Relaxed surfaces of N12Ti4Sr4Ta2KNa (P4/nmm)

Miller indices refer to the conventional cell with roughly a = 3.9 Å, c = 47.4 Å. A slab's termination, or an adsorbate's site, needn't be the most stable one. Unless it was free, the lattice is the bulk crystal's, which may come from another functional.

A (001) slab (2 K, 24 N, 2 Na, 8 Sr, 4 Ta and 8 Ti atoms), relaxed in r2SCAN with the first 36 atoms held:
48
Lattice="3.8991 0 0 0 3.8991 0 0 0 60.8619" pbc="T T F"
N 2.924 2.924 13.375
Sr 0.975 0.975 13.478
Sr 2.924 2.924 15.973
N 0.975 0.975 16.079
Ti 0.975 0.975 17.9
N 2.924 0.975 18.564
N 0.975 2.924 18.564
Ti 2.924 2.924 19.228
N 2.924 2.924 21.049
Sr 0.975 0.975 21.155
Sr 2.924 2.924 23.65
N 0.975 0.975 23.752
Ti 0.975 0.975 25.571
N 2.924 0.975 26.21
N 0.975 2.924 26.21
Ta 2.924 2.924 27.007
N 2.924 2.924 28.793
K 0.975 0.975 29.348
Na 2.924 2.924 31.437
N 0.975 0.975 32.026
Ta 0.975 0.975 33.815
N 2.924 0.975 34.617
N 0.975 2.924 34.617
Ti 2.924 2.924 35.253
N 2.924 2.924 37.071
Sr 0.975 0.975 37.172
Sr 2.924 2.924 39.669
N 0.975 0.975 39.774
Ti 0.975 0.975 41.596
N 2.924 0.975 42.26
N 0.975 2.924 42.26
Ti 2.924 2.924 42.924
N 2.924 2.924 44.745
Sr 0.975 0.975 44.851
Sr 2.924 2.924 47.347
N 0.975 0.975 47.449
K 2.924 2.924 7.659
N 0.975 0.975 8.333
Ta 0.975 0.975 10.12
N 2.924 0.975 10.919
N 0.975 2.924 10.919
Ti 2.924 2.924 11.557
Ti 0.975 0.975 49.266
N 2.924 0.975 49.904
N 0.975 2.924 49.904
Ta 2.924 2.924 50.705
N 2.924 2.924 52.494
Na 0.975 0.975 52.916

A (115) slab (8 K, 96 N, 8 Na, 32 Sr, 16 Ta and 32 Ti atoms), relaxed in r2SCAN:
192
Lattice="5.5142 0 0 2.7571 49.3559 0 0 0 27.4163" pbc="T T F"
Ti 5.41 38.247 8.021
N 5.4 40.03 8.345
Ta 2.822 29.559 8.432
Sr 2.648 40.045 8.533
N 6.771 45.226 8.646
Ti 5.519 21.398 8.853
N 2.894 31.259 8.998
N 4.073 37.477 9.024
N 6.754 37.498 9.031
Sr 5.422 42.506 9.013
Ti 2.747 13.33 9.222
N 5.521 23.193 9.187
K 2.646 33.969 9.285
N 2.589 42.481 9.265
Ta 5.624 4.437 9.426
Sr 2.764 23.232 9.367
N 4.161 28.582 9.361
N 6.966 28.665 9.394
Na 5.285 31.942 9.39
N 5.414 34.479 9.525
N 2.755 15.123 9.554
Ti 2.532 44.27 9.632
Sr 5.506 15.166 9.744
N 5.638 6.199 9.754
N 1.359 20.612 9.817
N 4.163 20.617 9.819
K 2.886 6.932 9.919
Sr 5.523 25.673 9.88
Ti 5.666 45.77 10.049
N 2.765 25.719 10.058
Ta 5.418 36.187 10.087
N 4.078 12.537 10.205
N 1.409 12.558 10.215
Sr 2.754 17.598 10.274
N 5.513 17.655 10.442
N 1.453 3.6 10.485
N 4.27 3.625 10.491
Ti 2.781 27.483 10.478
Ti 2.664 37.545 10.461
Sr 2.824 47.665 10.478
N 5.647 47.544 10.572
N 2.673 9.498 10.822
Na 5.747 8.837 10.915
Ti 5.515 19.42 10.897
Ta 5.543 28.929 10.864
N 4.111 44.755 10.862
N 2.67 39.281 11.036
Sr 5.429 39.366 11.048
Sr 2.848 0.684 11.074
N 0.096 0.738 11.248
N 6.875 44.698 11.19
Ta 2.733 11.239 11.289
Ti 2.76 20.728 11.275
N 5.542 30.631 11.435
Ti 5.611 2.514 11.636
Ti 5.496 12.616 11.623
Na 2.646 31.154 11.591
N 4.046 36.507 11.619
N 6.802 36.498 11.613
Sr 2.688 41.751 11.736
N 5.455 41.934 11.718
N 2.761 22.464 11.838
Sr 5.52 22.532 11.884
Ta 2.855 3.954 11.952
N 4.153 27.738 11.962
N 6.91 27.734 11.961
N 5.495 14.35 12.195
K 5.43 33.216 12.188
N 2.673 33.677 12.227
Ti 5.477 43.673 12.216
Sr 2.744 14.429 12.254
N 2.851 5.678 12.432
N 1.376 19.67 12.387
N 4.14 19.667 12.387
K 5.609 6.107 12.632
Sr 2.766 24.939 12.584
N 5.524 25.031 12.563
Ti 2.788 45.002 12.561
Ta 2.668 35.391 12.729
N 1.354 11.582 12.8
N 4.122 11.568 12.796
Sr 5.507 16.83 12.949
N 2.753 16.928 12.94
N 2.807 46.755 13.018
N 1.473 2.804 13.12
N 4.224 2.791 13.117
Ti 5.528 26.77 13.087
Sr 5.579 46.937 13.102
Na 2.877 8.183 13.245
Ti 5.428 36.742 13.156
N 5.489 8.721 13.385
Ti 2.755 18.663 13.49
Ta 2.773 28.132 13.52
N 5.433 38.499 13.643
Sr 2.68 38.603 13.666
N 6.896 43.943 13.746
N 4.133 43.988 13.67
Sr 2.834 49.328 13.75
N 2.838 0.076 13.773
Ta 5.498 10.443 13.896
Ti 5.516 19.911 13.926
N 2.782 29.854 14.031
Na 5.394 30.392 14.171
Ti 2.844 1.832 14.26
Ti 2.744 11.805 14.33
N 4.048 35.784 14.3
N 6.799 35.771 14.296
Sr 5.449 40.994 14.314
N 2.707 41.176 14.398
N 5.519 21.647 14.476
Sr 2.764 21.744 14.467
N 4.149 27.007 14.62
N 6.917 26.993 14.617
Ta 5.603 3.184 14.687
Sr 5.505 13.636 14.832
K 2.662 32.467 14.784
N 2.747 13.543 14.854
Ti 2.726 42.929 14.855
N 1.381 18.905 15.029
N 4.132 18.908 15.029
N 5.42 32.897 14.984
N 5.598 4.898 15.19
K 2.841 5.359 15.228
Sr 5.527 24.146 15.162
N 2.777 24.224 15.221
Ti 5.551 44.258 15.2
N 1.361 10.841 15.456
N 4.119 10.837 15.454
Sr 2.751 16.043 15.533
Ta 5.416 34.621 15.465
N 5.51 16.11 15.578
N 5.574 45.997 15.699
Sr 2.826 46.18 15.681
N 1.469 2.077 15.803
N 4.226 2.068 15.798
Na 5.625 7.421 15.825
Ti 2.775 25.959 15.793
Ti 2.661 36.061 15.78
N 2.729 7.944 15.981
Ti 5.511 17.847 16.141
Ta 5.538 27.336 16.128
N 2.661 37.836 16.168
N 4.153 43.232 16.227
Sr 5.423 37.89 16.342
Sr 5.599 48.565 16.369
N 2.844 48.65 16.38
Ti 2.756 19.155 16.519
Na 2.524 29.738 16.501
Ta 2.729 9.646 16.552
N 5.599 29.077 16.595
N 6.918 43.176 16.554
N 5.382 40.387 16.844
Ti 5.491 11.092 16.938
N 4.001 34.95 16.926
N 6.819 34.975 16.932
Sr 2.69 40.265 16.938
Ti 0.093 1.03 16.956
N 2.758 20.92 16.974
Sr 5.517 20.977 17.142
N 4.194 26.037 17.211
N 6.862 26.017 17.201
Ta 2.854 2.387 17.329
N 5.506 12.856 17.358
Ti 5.363 42.161 17.367
Sr 2.748 12.902 17.536
K 5.386 31.643 17.497
N 1.398 17.963 17.599
N 4.108 17.958 17.598
Sr 2.765 23.408 17.672
N 2.633 32.376 17.663
Ti 2.982 43.661 17.785
N 2.858 4.096 17.891
N 5.516 23.452 17.862
Na 2.986 6.633 18.026
N 1.305 9.91 18.022
Sr 5.508 15.342 18.049
Ta 2.647 34.138 17.99
K 5.625 4.606 18.131
N 4.11 9.993 18.055
N 2.75 15.382 18.229
Ti 5.524 25.245 18.194
N 2.925 45.449 18.151
N 1.517 1.077 18.385
N 4.198 1.098 18.392
N 5.378 7.316 18.418
Sr 5.606 45.425 18.403
Ti 2.752 17.177 18.563
N 4.258 42.705 18.771
Sr 2.866 47.886 18.883
Ta 5.449 9.016 18.984
N 5.628 47.901 19.071
Ti 2.862 0.327 19.395

A (114) slab (8 K, 96 N, 8 Na, 32 Sr, 16 Ta and 32 Ti atoms), relaxed in r2SCAN:
192
Lattice="5.5142 0 0 0 48.6579 0 0 0 26.7923" pbc="T T F"
Ti 5.419 40.222 7.932
Ti 5.421 15.799 8.033
N 5.406 42.016 8.183
N 5.412 17.601 8.251
N 1.264 22.818 8.269
N 1.254 47.211 8.284
Sr 2.656 17.64 8.427
Sr 2.656 42.04 8.369
Ta 2.836 7.084 8.711
Ta 2.872 31.545 8.744
Sr 5.428 20.115 8.779
Sr 5.426 44.515 8.754
N 2.838 8.859 8.954
N 2.592 20.107 9.03
N 1.251 39.518 8.972
N 4.084 39.49 8.965
N 2.591 44.5 9.009
K 0.087 9.551 9.063
N 1.248 15.107 9.082
N 4.09 15.092 9.085
N 2.933 33.273 9.217
Ti 2.535 21.912 9.305
Ti 2.532 46.3 9.307
K 2.666 35.993 9.371
Ti 0.15 23.428 9.639
Na 5.314 33.978 9.577
N 5.432 36.519 9.597
N 4.214 30.629 9.729
Ti 0.148 47.809 9.666
N 1.486 6.32 9.815
N 4.185 6.316 9.813
N 1.509 30.693 9.755
N 5.373 12.105 9.882
Sr 2.818 1.053 10.023
Na 2.935 11.457 9.99
Sr 2.817 25.333 9.961
N 0.127 0.942 10.119
N 0.127 25.224 10.068
Ta 5.432 38.251 10.082
Ta 5.425 13.869 10.241
Sr 0.08 27.734 10.436
Ti 2.676 39.624 10.397
Sr 0.08 3.446 10.522
Ti 2.672 15.256 10.494
N 4.112 22.458 10.51
N 4.111 46.828 10.521
N 2.837 27.795 10.589
N 2.84 3.495 10.704
N 1.362 22.422 10.837
N 1.362 46.789 10.848
Ti 2.844 29.583 10.902
N 2.682 41.381 10.901
Sr 5.438 41.464 10.911
Ti 2.835 5.283 11.016
N 2.676 17.022 10.966
Sr 5.435 17.107 10.977
Ta 0.087 31.044 11.203
Ta 0.076 6.726 11.265
Sr 2.691 19.517 11.541
N 5.457 19.696 11.512
Sr 2.693 43.871 11.507
N 5.458 44.05 11.485
N 1.302 38.628 11.595
N 4.061 38.64 11.6
N 0.072 8.469 11.665
N 1.303 14.289 11.724
N 4.052 14.308 11.729
N 0.091 32.775 11.678
K 2.829 8.88 11.847
Na 2.669 33.313 11.811
Ti 5.476 21.457 11.918
Ti 5.477 45.806 11.915
Ti 2.785 22.797 12.195
Ti 2.785 47.144 12.211
Na 0.089 10.962 12.34
K 5.449 35.382 12.315
N 2.693 35.84 12.328
N 1.456 29.904 12.367
N 4.214 29.915 12.37
N 1.451 5.628 12.482
N 4.212 5.638 12.485
N 2.674 11.498 12.489
N 2.803 0.253 12.599
N 2.803 24.57 12.556
Sr 0.059 24.742 12.63
Sr 0.059 0.435 12.675
Ta 2.685 37.574 12.756
Ta 2.681 13.246 12.895
Sr 2.824 27.164 13.148
Ti 5.442 38.939 13.126
Sr 2.824 2.842 13.233
Ti 5.44 14.632 13.234
N 0.069 27.249 13.17
N 0.069 2.946 13.253
N 1.381 21.81 13.436
N 4.133 21.848 13.357
N 1.381 46.139 13.436
N 4.133 46.177 13.357
N 5.445 40.713 13.54
N 5.445 16.41 13.623
Sr 2.69 16.495 13.645
Ti 0.074 29.026 13.559
Sr 2.69 40.816 13.559
Ti 0.073 4.719 13.666
Ta 2.833 30.413 13.897
Ta 2.829 6.085 14.037
Sr 5.455 43.224 14.117
Sr 5.455 18.916 14.162
N 2.711 19.089 14.236
N 2.711 43.405 14.193
N 2.841 32.161 14.304
N 1.302 38.021 14.307
N 4.063 38.031 14.31
N 1.3 13.744 14.422
N 4.058 13.755 14.426
N 2.822 7.819 14.464
K 0.065 8.277 14.478
Na 5.425 32.697 14.452
Ti 2.729 20.862 14.597
Ti 2.729 45.173 14.582
Ti 0.038 22.202 14.874
K 2.686 34.779 14.946
Ti 0.037 46.51 14.878
Na 2.845 10.346 14.982
N 5.424 10.884 15.114
N 1.463 29.351 15.064
N 4.211 29.369 15.069
N 5.442 35.19 15.128
N 1.453 5.019 15.192
N 4.212 5.031 15.197
N 0.057 23.962 15.28
Sr 2.823 24.142 15.252
N 0.056 48.266 15.308
Sr 2.822 48.445 15.285
Ta 5.438 36.932 15.528
Ta 5.427 12.615 15.589
Sr 0.079 26.551 15.815
N 2.838 26.637 15.827
Ti 2.679 38.376 15.777
Sr 0.076 2.194 15.882
N 2.832 2.278 15.892
Ti 2.671 14.076 15.891
N 4.152 45.528 15.944
N 4.152 21.237 15.955
N 2.674 40.163 16.088
N 2.677 15.863 16.203
N 1.402 21.2 16.282
Ti 2.842 28.403 16.299
Sr 5.434 40.213 16.271
N 1.403 45.489 16.271
Ti 2.838 4.035 16.395
Sr 5.434 15.925 16.356
Ta 0.089 29.79 16.552
Ta 0.082 5.407 16.71
N 5.387 18.434 16.725
N 5.388 42.716 16.673
Sr 2.697 18.325 16.832
Na 2.579 32.201 16.802
Sr 2.696 42.606 16.77
N 0.142 31.554 16.911
N 4.005 12.966 17.038
N 1.329 37.342 16.979
N 4.028 37.339 16.978
N 1.301 13.029 17.063
Ti 5.366 44.507 17.127
N 0.082 7.14 17.196
Na 0.201 9.681 17.215
Ti 5.364 20.231 17.153
K 2.848 7.665 17.421
Ti 2.98 21.747 17.488
Ti 2.982 46.017 17.485
N 2.582 10.386 17.575
N 1.424 28.567 17.707
N 4.266 28.552 17.71
K 5.427 34.107 17.729
N 4.263 4.14 17.82
N 1.43 4.168 17.827
N 2.922 23.551 17.762
N 2.676 34.8 17.838
N 2.924 47.817 17.783
Ta 2.643 12.114 18.049
Sr 0.087 23.544 18.014
Sr 0.089 47.801 18.038
Ta 2.678 36.575 18.081
Sr 2.859 1.618 18.424
Sr 2.858 26.019 18.365
N 4.25 20.841 18.524
N 0.102 26.058 18.542
N 4.26 45.105 18.508
N 0.108 1.642 18.61
Ti 0.094 27.86 18.759
Ti 0.095 3.436 18.86

A (101) slab (6 K, 72 N, 6 Na, 24 Sr, 12 Ta and 24 Ti atoms), relaxed in r2SCAN with the first 52 atoms held:
144
Lattice="3.8991 0 0 0 47.5518 0 0 0 27.2182" pbc="T T F"
Ti 2.924 6.424 11.614
N 0.975 7.061 11.666
N 2.924 30.833 11.666
Ta 0.975 31.633 11.732
K 2.924 10.188 11.924
N 0.975 33.416 11.878
N 2.924 12.857 12.143
K 0.975 36.085 12.098
Ta 2.924 14.64 12.29
N 0.975 15.44 12.356
N 2.924 39.212 12.355
Ti 0.975 39.849 12.408
Sr 2.924 17.986 12.565
N 0.975 41.661 12.557
N 2.924 20.579 12.779
Sr 0.975 44.25 12.77
Ti 2.924 22.395 12.928
N 0.975 23.057 12.982
N 2.924 46.832 12.982
Ti 0.975 47.494 13.037
N 0.975 1.758 13.186
Sr 2.924 25.639 13.195
Sr 0.975 4.35 13.399
N 2.924 28.228 13.408
N 2.924 6.901 13.609
Ti 2.924 30.04 13.557
N 0.975 30.673 13.609
Ta 0.975 7.695 13.675
N 0.975 9.475 13.821
Na 2.924 33.842 13.87
Na 0.975 12.111 14.038
N 2.924 36.478 14.087
Ta 2.924 38.258 14.233
N 2.924 15.28 14.299
N 0.975 39.053 14.298
Ti 0.975 15.913 14.351
N 0.975 17.725 14.5
Sr 2.924 41.604 14.508
Sr 0.975 20.314 14.713
N 2.924 44.196 14.722
N 2.924 22.897 14.925
Ti 2.924 46.011 14.871
N 0.975 46.673 14.925
Ti 0.975 23.559 14.98
Sr 2.924 1.703 15.138
N 0.975 25.374 15.129
Sr 0.975 27.967 15.342
N 2.924 4.292 15.351
Ti 2.924 6.104 15.5
N 0.975 6.741 15.552
N 2.924 30.513 15.552
Ta 0.975 31.313 15.618
N 2.924 31.214 7.827
Ta 0.975 31.9 8.017
K 2.924 10.563 8.182
K 0.975 36.284 8.178
N 0.975 15.672 8.382
N 0.975 33.642 8.408
Ta 2.924 14.891 8.525
N 2.924 39.717 8.485
Ti 0.975 40.349 8.598
N 2.924 13.124 8.686
Sr 2.924 18.397 8.835
N 0.975 42.089 8.971
Sr 0.975 44.51 9.025
Ti 2.924 22.581 9.136
N 0.975 23.311 9.075
N 2.924 47.192 9.075
N 2.924 20.794 9.201
Ti 0.975 0.355 9.264
Sr 2.924 26.039 9.414
N 2.924 7.13 9.528
N 0.975 2.106 9.626
Ti 2.924 30.228 9.583
Sr 0.975 4.493 9.663
Ta 0.975 7.848 9.813
N 0.975 9.64 9.799
N 2.924 28.423 9.751
N 0.975 30.929 9.777
Na 2.924 34.044 9.914
N 2.924 36.867 10.022
Na 0.975 12.551 10.247
Ta 2.924 38.655 10.237
N 2.924 15.598 10.385
Ti 0.975 16.206 10.432
N 0.975 39.454 10.411
N 0.975 18.022 10.526
Sr 2.924 41.908 10.625
N 2.924 44.548 10.764
Sr 0.975 20.66 10.87
Ti 2.924 46.367 10.935
N 2.924 23.161 11.023
Ti 0.975 23.853 11.021
N 0.975 47.034 11.025
N 0.975 25.677 11.15
Sr 2.924 1.969 11.314
N 2.924 4.624 11.421
Sr 0.975 28.339 11.39
N 0.975 33.105 15.818
K 2.924 9.756 15.888
K 0.975 35.872 15.931
N 2.924 12.533 16.209
N 0.975 15.162 16.234
Ta 2.924 14.348 16.283
N 2.924 38.8 16.303
Ti 0.975 39.467 16.348
Sr 2.924 17.645 16.445
N 0.975 41.279 16.523
Sr 0.975 43.948 16.618
N 2.924 20.283 16.753
Ti 2.924 22.109 16.875
N 0.975 22.782 16.887
N 2.924 46.45 16.875
Sr 2.924 25.288 17.017
Ti 0.975 47.127 16.986
N 0.975 1.394 17.152
Na 2.924 33.83 17.247
Sr 0.975 4.077 17.31
N 2.924 27.973 17.424
Ti 2.924 29.824 17.351
N 2.924 6.53 17.468
Na 0.975 11.572 17.562
N 0.975 30.311 17.551
Ta 0.975 7.344 17.658
N 0.975 9.142 17.705
N 2.924 36.165 17.844
N 0.975 17.543 18.091
Ta 2.924 37.915 18.107
N 2.924 15.148 18.152
Ti 0.975 15.765 18.171
N 0.975 38.698 18.313
Sr 2.924 41.383 18.264
N 2.924 43.814 18.283
Sr 0.975 19.945 18.449
Ti 2.924 45.566 18.641
N 0.975 25.162 18.679
N 2.924 22.646 18.833
Ti 0.975 23.375 18.765
N 0.975 46.276 18.822
Sr 2.924 1.478 18.891
N 2.924 3.89 18.938
Sr 0.975 27.558 18.957
Ti 2.924 5.643 19.31
N 0.975 6.234 19.38

A (101) slab (6 K, 72 N, 6 Na, 24 Sr, 12 Ta and 24 Ti atoms), relaxed in r2SCAN with the first 54 atoms held:
144
Lattice="3.8991 0 0 0 47.5518 0 0 0 27.3925" pbc="T T F"
Ta 0.975 31.633 11.474
N 0.975 33.416 11.621
K 2.924 10.188 11.666
K 0.975 36.085 11.84
N 2.924 12.857 11.886
Ta 2.924 14.64 12.032
N 0.975 15.44 12.098
N 2.924 39.212 12.098
Ti 0.975 39.849 12.15
Sr 2.924 17.986 12.308
N 0.975 41.661 12.299
N 2.924 20.579 12.521
Sr 0.975 44.25 12.512
Ti 2.924 22.395 12.67
N 0.975 23.057 12.725
N 2.924 46.832 12.725
Ti 0.975 47.494 12.779
N 0.975 1.758 12.929
Sr 2.924 25.639 12.937
Sr 0.975 4.35 13.142
N 2.924 28.228 13.15
Ti 2.924 30.04 13.299
N 2.924 6.901 13.352
Ta 0.975 7.695 13.417
N 0.975 30.673 13.351
N 0.975 9.475 13.563
Na 2.924 33.842 13.612
Na 0.975 12.111 13.78
N 2.924 36.478 13.829
N 2.924 15.28 14.041
Ta 2.924 38.258 13.975
N 0.975 39.053 14.041
Ti 0.975 15.913 14.093
N 0.975 17.725 14.242
Sr 2.924 41.604 14.251
Sr 0.975 20.314 14.455
N 2.924 44.196 14.464
Ti 2.924 46.011 14.613
N 2.924 22.897 14.668
Ti 0.975 23.559 14.722
N 0.975 46.673 14.668
Sr 2.924 1.703 14.88
N 0.975 25.374 14.872
N 2.924 4.292 15.093
Sr 0.975 27.967 15.085
Ti 2.924 6.104 15.242
N 0.975 6.741 15.295
N 2.924 30.513 15.294
Ta 0.975 31.313 15.36
N 0.975 33.096 15.507
K 2.924 9.868 15.552
K 0.975 35.765 15.726
N 2.924 12.537 15.772
Ta 2.924 14.32 15.918
K 2.924 10.604 7.84
N 0.975 15.7 8.127
Ta 2.924 14.913 8.263
N 2.924 39.669 8.283
N 2.924 13.148 8.414
Ti 0.975 40.266 8.352
Sr 2.924 18.397 8.58
N 0.975 42.025 8.71
N 0.975 23.328 8.817
Sr 0.975 44.441 8.761
N 2.924 47.221 8.828
N 2.924 20.805 8.944
Ti 2.924 22.591 8.879
Ti 0.975 0.37 9.013
N 2.924 7.169 9.208
Sr 2.924 26.043 9.21
N 0.975 2.126 9.376
Sr 0.975 4.524 9.388
Ta 0.975 7.905 9.471
N 0.975 9.701 9.458
Ti 2.924 30.251 9.524
N 2.924 28.465 9.569
N 0.975 30.875 9.558
Na 0.975 12.521 9.954
N 2.924 36.766 9.998
Ta 2.924 38.565 10.015
N 2.924 15.608 10.13
Na 2.924 34.352 10.144
Ti 0.975 16.213 10.177
N 0.975 39.391 10.193
N 0.975 18.031 10.274
Sr 2.924 41.851 10.34
N 2.924 44.546 10.493
Sr 0.975 20.656 10.615
Ti 2.924 46.366 10.665
N 2.924 23.176 10.764
Ti 0.975 23.852 10.769
N 0.975 47.044 10.772
N 0.975 25.683 10.897
Sr 2.924 1.982 11.048
N 2.924 4.682 11.151
Sr 0.975 28.327 11.202
Ti 2.924 6.483 11.332
N 0.975 7.183 11.318
N 2.924 30.826 11.462
N 0.975 15.128 15.931
N 2.924 38.77 16.074
Ti 0.975 39.47 16.06
Sr 2.924 17.626 16.19
N 0.975 41.271 16.241
Sr 0.975 43.971 16.344
N 2.924 20.27 16.496
Ti 2.924 22.101 16.623
N 0.975 22.777 16.629
N 2.924 46.461 16.62
Ti 0.975 47.139 16.728
Sr 2.924 25.297 16.778
N 0.975 1.407 16.899
Sr 0.975 4.102 17.053
N 2.924 27.922 17.119
N 2.924 6.562 17.2
Na 0.975 11.602 17.248
Ti 2.924 29.74 17.216
N 0.975 30.346 17.263
Ta 0.975 7.388 17.377
N 0.975 9.187 17.394
Na 2.924 33.432 17.438
N 2.924 15.078 17.835
N 0.975 17.488 17.823
Ti 0.975 15.702 17.868
N 2.924 36.252 17.934
Ta 2.924 38.048 17.921
Sr 2.924 41.429 18.005
N 2.924 43.827 18.016
Sr 0.975 19.91 18.183
N 0.975 38.785 18.185
N 0.975 25.148 18.449
Ti 2.924 45.583 18.38
Ti 0.975 23.362 18.514
Sr 2.924 1.512 18.632
N 2.924 22.626 18.576
N 0.975 46.284 18.564
N 2.924 3.928 18.683
Sr 0.975 27.556 18.812
Ti 2.924 5.687 19.04
N 0.975 32.805 18.978
N 0.975 6.285 19.11
Ta 0.975 31.04 19.129
N 2.924 30.253 19.265
K 0.975 35.35 19.553

A (102) slab (6 K, 72 N, 6 Na, 24 Sr, 12 Ta and 24 Ti atoms), relaxed in r2SCAN with the first 60 atoms held:
144
Lattice="3.8991 0 0 0 48.0289 0 0 0 27.6613" pbc="T T F"
N 2.924 14.416 11.628
N 2.924 38.427 11.627
Ti 0.975 15.043 11.731
Ti 0.975 39.057 11.731
N 2.924 3.379 11.788
N 2.924 27.394 11.788
N 0.975 16.837 12.026
N 0.975 40.852 12.026
Ti 2.924 5.173 12.083
Ti 2.924 29.188 12.083
N 0.975 5.803 12.187
N 0.975 29.815 12.186
Sr 0.975 19.4 12.448
Sr 0.975 43.415 12.448
K 2.924 8.9 12.696
Na 2.924 32.952 12.702
N 2.924 21.957 12.869
N 2.924 45.971 12.869
Ti 0.975 22.612 12.977
Ti 0.975 46.627 12.977
N 2.924 11.542 13.131
N 2.924 35.562 13.132
N 0.975 0.395 13.272
N 0.975 24.41 13.272
Ta 2.924 13.308 13.421
Ta 2.924 37.324 13.422
N 0.975 14.099 13.552
N 0.975 38.111 13.551
Sr 0.975 2.961 13.695
Sr 0.975 26.977 13.695
Sr 2.924 16.621 13.966
Sr 2.924 40.636 13.967
N 2.924 5.487 14.11
N 2.924 29.498 14.11
Ta 0.975 6.273 14.24
Ta 0.975 30.29 14.24
N 2.924 19.188 14.389
N 2.924 43.203 14.389
N 0.975 8.036 14.53
N 0.975 32.055 14.53
Ti 2.924 20.985 14.685
Ti 2.924 45 14.685
N 0.975 21.64 14.792
N 0.975 45.655 14.792
Na 0.975 10.645 14.959
K 0.975 34.698 14.965
Sr 2.924 0.182 15.213
Sr 2.924 24.197 15.213
N 2.924 13.783 15.475
N 2.924 37.794 15.475
N 2.924 2.746 15.635
Ti 0.975 14.41 15.578
N 2.924 26.76 15.635
Ti 0.975 38.424 15.578
Ti 2.924 4.54 15.93
N 0.975 16.204 15.874
Ti 2.924 28.554 15.93
N 0.975 40.219 15.874
N 0.975 5.17 16.034
N 0.975 29.182 16.033
N 2.924 15.146 7.865
N 2.924 39.192 7.855
Ti 0.975 15.75 7.983
Ti 0.975 39.786 7.977
N 0.975 17.476 8.475
N 0.975 41.505 8.481
Sr 0.975 19.888 8.721
Sr 0.975 43.913 8.725
K 2.924 9.625 8.874
N 2.924 22.64 9.013
N 2.924 46.644 9.01
Ti 0.975 23.329 9.253
N 2.924 36.164 9.33
Ti 0.975 47.335 9.251
Na 2.924 33.787 9.391
N 2.924 12.141 9.478
Ta 2.924 13.943 9.538
Ta 2.924 37.961 9.489
N 0.975 14.745 9.749
N 0.975 38.755 9.738
N 0.975 1.023 9.757
N 0.975 25.047 9.759
Sr 0.975 3.399 9.994
Sr 0.975 27.423 9.995
N 2.924 6.008 10.071
Sr 2.924 17.19 10.093
N 2.924 30.115 10.12
Sr 2.924 41.207 10.096
Ta 0.975 6.727 10.386
Ta 0.975 30.826 10.447
N 0.975 8.507 10.493
N 2.924 19.848 10.457
N 2.924 43.861 10.465
N 0.975 32.613 10.641
Ti 2.924 21.649 10.777
Ti 2.924 45.661 10.78
N 0.975 22.315 10.939
N 0.975 46.325 10.939
Na 0.975 11.531 10.967
K 0.975 35.484 11.105
Sr 2.924 0.747 11.423
Sr 2.924 24.763 11.424
Sr 0.975 18.835 16.237
Sr 0.975 42.851 16.238
K 2.924 8.114 16.556
N 2.924 21.283 16.723
Na 2.924 32.066 16.695
N 2.924 45.301 16.722
Ti 0.975 21.949 16.885
Ti 0.975 45.966 16.882
N 2.924 10.984 17.02
Ta 2.924 12.771 17.215
N 0.975 23.749 17.204
N 2.924 35.09 17.168
N 0.975 47.765 17.197
Ta 2.924 36.871 17.275
N 0.975 13.482 17.542
Sr 0.975 2.39 17.566
Sr 0.975 26.407 17.568
N 0.975 37.59 17.59
Sr 2.924 16.174 17.666
Sr 2.924 40.199 17.668
N 2.924 4.842 17.923
N 2.924 18.55 17.902
N 2.924 28.852 17.912
N 2.924 42.575 17.904
Ta 0.975 29.654 18.123
Ta 0.975 5.637 18.173
N 0.975 31.457 18.183
N 0.975 7.433 18.331
Na 0.975 9.81 18.27
Ti 2.924 20.269 18.408
Ti 2.924 44.291 18.41
N 0.975 20.957 18.649
N 0.975 44.982 18.651
K 0.975 33.973 18.787
Sr 2.924 23.709 18.94
Sr 2.924 47.713 18.936
N 2.924 2.092 19.181
N 2.924 26.121 19.186
Ti 2.924 3.812 19.685
Ti 2.924 27.847 19.678
N 0.975 4.405 19.806
N 0.975 28.451 19.796
